Relaxed surfaces of Ba3IrO5 (Immm)

Miller indices refer to the conventional cell with roughly a = 3.9 Å, b = 6.2 Å, c = 12.6 Å. A slab's termination, or an adsorbate's site, needn't be the most stable one. Unless it was free, the lattice is the bulk crystal's, which may come from another functional.

A (114) slab (60 Ba, 20 Ir and 100 O atoms), relaxed in r2SCAN with the first 64 atoms held:
180
Lattice="9.0854 0 0 1.5325 29.1439 0 0 0 28.0858" pbc="T T F"
O 3.723 3.804 12.317
O 4.109 11.091 12.315
O 4.489 18.376 12.317
O 4.875 25.663 12.315
O 8.283 1.978 12.431
O 8.663 9.262 12.433
O 9.049 16.55 12.431
O 9.43 23.834 12.433
Ba 5.293 5.995 12.586
Ba 5.685 13.281 12.594
Ba 6.059 20.567 12.586
Ba 6.451 27.853 12.594
O 0.963 4.157 12.91
O 1.346 11.443 12.91
O 1.729 18.729 12.91
O 2.112 26.015 12.91
Ba 5.719 2.32 13.234
Ba 6.093 9.606 13.227
Ba 6.485 16.892 13.234
Ba 6.859 24.178 13.227
O 2.728 6.336 13.389
O 3.114 13.624 13.387
O 3.495 20.908 13.389
O 3.88 28.196 13.387
O 7.288 4.511 13.503
O 7.669 11.795 13.505
O 8.054 19.083 13.503
O 8.435 26.367 13.505
Ir 8.813 3.196 14.036
Ba 8.997 6.833 14.043
Ir 9.181 10.47 14.05
Ba 9.381 14.119 14.043
Ir 9.58 17.768 14.036
Ba 9.764 21.405 14.043
Ir 9.948 25.042 14.05
Ba 10.147 28.691 14.043
O 1.241 1.87 14.58
O 1.621 9.155 14.583
O 2.007 16.442 14.58
O 2.388 23.727 14.583
O 5.795 0.041 14.699
O 6.181 7.329 14.696
O 6.562 14.613 14.699
O 6.947 21.901 14.696
Ba 2.817 4.06 14.859
Ba 3.191 11.346 14.852
Ba 3.583 18.632 14.859
Ba 3.957 25.918 14.852
O 7.563 2.222 15.176
O 7.947 9.508 15.176
O 8.33 16.794 15.176
O 8.713 24.08 15.176
Ba 3.225 0.385 15.492
Ba 3.617 7.671 15.499
Ba 3.991 14.957 15.492
Ba 4.383 22.243 15.499
O 0.246 4.404 15.653
O 0.627 11.687 15.655
O 1.012 18.976 15.653
O 1.393 26.259 15.655
O 4.801 2.574 15.771
O 5.186 9.862 15.768
O 5.567 17.146 15.771
O 5.953 24.434 15.768
O 4.203 5.817 8.149
O 4.969 20.389 8.149
O 5.119 13.04 8.377
O 5.885 27.612 8.377
O 5.933 8.196 8.548
O 6.699 22.768 8.548
Ba 1.916 6.32 8.561
Ba 2.682 20.892 8.561
O 3.583 1.076 8.725
Ba 2.699 13.627 8.689
O 4.35 15.647 8.725
Ba 3.465 28.199 8.689
O 3.197 8.335 9.224
O 3.963 22.907 9.225
Ir 5.736 14.528 9.346
Ir 6.502 29.1 9.346
Ba 4.239 3.586 9.539
Ir 4.808 7.109 9.541
Ba 5.005 18.158 9.539
Ir 5.574 21.681 9.541
Ba 4.547 10.462 9.581
Ba 5.313 25.034 9.581
O 1.706 3.924 10.117
O 6.366 5.838 10.127
O 2.194 11.428 10.052
O 2.472 18.496 10.117
O 7.132 20.41 10.127
O 2.96 26 10.052
Ba 7.879 0.828 10.206
O 7.093 13.412 10.23
Ba 8.646 15.4 10.206
O 7.859 27.984 10.229
Ba 7.827 7.943 10.265
Ba 8.593 22.515 10.265
O 5.471 1.355 10.669
O 3.529 6.109 10.678
O 6.238 15.927 10.668
O 4.295 20.681 10.678
Ba 8.327 4.326 10.936
Ba 8.827 11.601 10.928
O 3.772 13.728 10.862
Ba 9.094 18.898 10.936
Ba 9.593 26.173 10.928
O 4.538 28.3 10.862
O 0.692 6.476 11.147
O 1.459 21.048 11.147
O 5.362 8.305 11.162
O 1.139 13.838 11.2
O 6.128 22.877 11.162
O 1.905 28.41 11.2
Ir 2.218 5.136 11.764
Ir 2.625 12.495 11.785
Ir 2.985 19.708 11.764
Ir 3.391 27.067 11.785
Ba 1.963 1.54 11.94
Ba 2.315 8.679 11.868
Ba 2.729 16.112 11.94
Ba 3.082 23.251 11.868
Ir 6.312 1.241 16.314
Ba 6.528 4.904 16.279
Ir 6.703 8.496 16.281
Ba 6.956 12.266 16.261
Ir 7.078 15.813 16.314
Ba 7.295 19.476 16.279
Ir 7.47 23.068 16.281
Ba 7.722 26.838 16.261
O 8.186 7.157 16.849
O 8.953 21.729 16.849
O 3.933 12.643 16.916
O 8.604 14.48 16.917
O 4.699 27.214 16.916
O 9.37 29.052 16.917
Ba 0.195 2.095 17.159
O 3.17 5.108 17.224
O 5.562 7.353 17.233
Ba 0.517 9.368 17.197
Ba 0.962 16.667 17.159
O 3.936 19.68 17.224
O 6.329 21.925 17.233
Ba 1.283 23.94 17.197
O 5.006 0.249 17.386
O 5.772 14.821 17.386
O 2.21 7.639 17.831
Ba 1.456 13.017 17.81
O 2.977 22.211 17.831
Ba 2.222 27.589 17.81
O 2.152 0.534 17.938
Ba 0.791 5.649 17.897
O 2.918 15.106 17.938
Ba 1.557 20.221 17.897
O 6.818 2.404 17.967
O 7.125 9.563 17.992
O 7.585 16.976 17.967
O 7.891 24.135 17.992
Ba 4.297 2.851 18.531
Ba 4.738 10.423 18.513
Ir 4.476 13.835 18.536
Ba 5.063 17.423 18.531
Ba 5.504 24.995 18.513
Ir 5.242 28.407 18.536
Ir 3.658 6.433 18.643
Ir 4.424 21.005 18.643
O 6.078 12.61 18.863
O 6.844 27.182 18.863
O 5.185 5.253 19.072
O 5.951 19.825 19.072
Ba 6.599 0.067 19.522
Ba 6.591 7.286 19.47
O 3.352 12.756 19.525
Ba 7.365 14.639 19.522
Ba 7.357 21.857 19.47
O 4.118 27.328 19.525
O 4.21 7.879 19.731
O 4.977 22.451 19.731
O 4.311 0.564 19.909
O 5.078 15.136 19.909

A (015) slab (60 Ba, 20 Ir and 100 O atoms, net moment 0.8 μB), relaxed in r2SCAN with the first 96 atoms held:
180
Lattice="15.5179 0 0 -5.8202 16.667 0 0 0 30.0666" pbc="T T F"
O 1.942 1.034 12.319
O 5.818 1.033 12.319
O 9.701 1.034 12.319
O 13.577 1.033 12.319
Ba -1.939 6.034 12.539
Ba 1.939 6.038 12.549
Ba 5.82 6.034 12.539
Ba 9.698 6.038 12.549
Ir -3.868 12.771 12.714
O -1.94 12.771 12.714
Ir -0.012 12.771 12.714
O 1.94 12.771 12.714
Ir 3.891 12.771 12.714
O 5.819 12.771 12.714
Ir 7.747 12.771 12.714
O 9.699 12.771 12.714
Ba 0.001 2.838 12.879
Ba 3.879 2.842 12.889
Ba 7.76 2.838 12.879
Ba 11.638 2.842 12.889
O -0.002 7.842 13.109
O 3.882 7.843 13.109
O 7.757 7.842 13.109
O 11.641 7.843 13.109
O -3.878 14.684 13.541
O -0.002 14.684 13.541
O 3.881 14.684 13.541
O 7.757 14.684 13.541
Ba -1.94 9.908 13.874
Ba 1.94 9.908 13.874
Ba 5.819 9.908 13.874
Ba 9.699 9.908 13.874
O -0.002 5.131 14.207
O 3.882 5.131 14.207
O 7.757 5.131 14.207
O 11.641 5.131 14.207
O -3.878 11.973 14.638
O -0.002 11.973 14.638
O 3.881 11.973 14.638
O 7.757 11.973 14.638
Ba 1.94 0.31 14.868
Ba 5.821 0.306 14.858
Ba 9.699 0.31 14.868
Ba 13.58 0.306 14.858
O -1.939 7.044 15.033
Ir -0.011 7.044 15.033
O 1.94 7.044 15.033
Ir 3.891 7.044 15.033
O 5.819 7.044 15.033
Ir 7.747 7.044 15.033
O 9.699 7.044 15.033
Ir 11.65 7.044 15.033
Ba -1.941 13.782 15.209
Ba 1.94 13.777 15.198
Ba 5.818 13.782 15.209
Ba 9.699 13.777 15.198
O -0.001 2.115 15.428
O 3.882 2.115 15.428
O 7.758 2.115 15.428
O 11.641 2.115 15.428
O -0.002 8.956 15.86
O 3.882 8.956 15.86
O 7.757 8.956 15.86
O 11.641 8.956 15.86
Ba 1.94 4.18 16.193
Ba 5.82 4.18 16.193
Ba 9.699 4.18 16.193
Ba 13.579 4.18 16.193
O -1.938 16.071 16.526
O 1.937 16.071 16.526
O 5.821 16.071 16.526
O 9.696 16.071 16.526
O -0.002 6.245 16.958
O 3.882 6.245 16.958
O 7.757 6.245 16.958
O 11.641 6.245 16.958
Ba -3.88 11.25 17.188
Ba 0.001 11.245 17.177
Ba 3.879 11.25 17.188
Ba 7.76 11.245 17.177
Ir -0.011 1.316 17.353
O 1.94 1.316 17.353
Ir 3.892 1.316 17.353
O 5.82 1.316 17.353
Ir 7.748 1.316 17.353
O 9.699 1.316 17.353
Ir 11.651 1.316 17.353
O 13.579 1.316 17.353
Ba 1.941 8.05 17.517
Ba 9.7 8.05 17.517
Ba -1.94 8.054 17.528
Ba 5.819 8.054 17.528
O -1.938 13.054 17.747
O 1.938 13.054 17.748
O 5.821 13.054 17.747
O 9.697 13.054 17.748
Ba -0.001 0.404 8.146
Ba 7.759 0.404 8.145
Ba 3.879 0.63 8.097
Ba 11.638 0.634 8.097
O 5.832 2.447 8.364
O 1.927 2.452 8.363
O 9.684 2.453 8.362
O 13.59 2.45 8.362
Ba -0.003 3.937 9.196
Ba 7.756 3.94 9.196
Ba 3.885 4.124 9.154
Ba 11.64 4.125 9.155
O -3.776 16.514 9.614
O -0.105 16.512 9.613
O 3.981 16.514 9.614
O 7.655 16.514 9.613
O 0.001 1.325 10.363
O 7.758 1.324 10.363
Ir 1.928 1.764 10.398
Ir 5.831 1.76 10.4
Ir 9.685 1.763 10.398
Ir 13.59 1.762 10.399
O 3.88 2.088 10.374
O 11.637 2.089 10.37
Ba -1.939 11.685 10.366
Ba 1.938 11.693 10.377
Ba 5.82 11.683 10.367
Ba 9.698 11.694 10.377
O -3.88 13.469 10.781
O 0 13.468 10.781
O 3.879 13.468 10.781
O 7.759 13.468 10.781
O 1.879 3.818 11.103
O 5.882 3.811 11.108
O 9.636 3.817 11.103
O 13.64 3.814 11.106
Ba -1.941 15.48 11.482
Ba 1.941 15.473 11.539
Ba 5.819 15.481 11.481
Ba 9.7 15.475 11.54
O -0.004 10.903 11.894
O 3.883 10.903 11.893
O 7.755 10.903 11.894
O 11.642 10.903 11.893
O -0.003 3.187 18.195
O 3.884 3.187 18.194
O 7.756 3.187 18.195
O 11.643 3.187 18.194
O -1.957 10.452 18.691
O 1.958 10.454 18.693
O 5.801 10.452 18.691
O 9.717 10.454 18.693
Ba -3.881 15.187 18.651
Ba 0 15.178 18.69
Ba 3.878 15.187 18.651
Ba 7.759 15.178 18.69
O -0.003 0.593 19.281
O 3.884 0.594 19.282
O 7.756 0.593 19.281
O 11.643 0.594 19.282
Ir -1.934 12.233 19.594
Ir 1.934 12.233 19.594
Ir 5.825 12.233 19.594
Ir 9.693 12.233 19.594
O 0 12.311 19.604
O 7.759 12.31 19.605
O -3.88 12.497 19.579
O 3.88 12.497 19.579
Ba 1.941 2.336 19.683
Ba 5.82 2.343 19.693
Ba 9.7 2.336 19.683
Ba 13.579 2.343 19.693
O -1.905 14.079 20.446
O 1.905 14.079 20.446
O 5.854 14.079 20.447
O 9.664 14.079 20.446
O -1.978 11.582 21.447
O 1.978 11.584 21.449
O 5.78 11.582 21.448
O 9.738 11.584 21.449
Ba 0 12.948 22.032
Ba 7.759 12.948 22.032
Ba -3.879 13.079 22.002
Ba 3.88 13.079 22.002
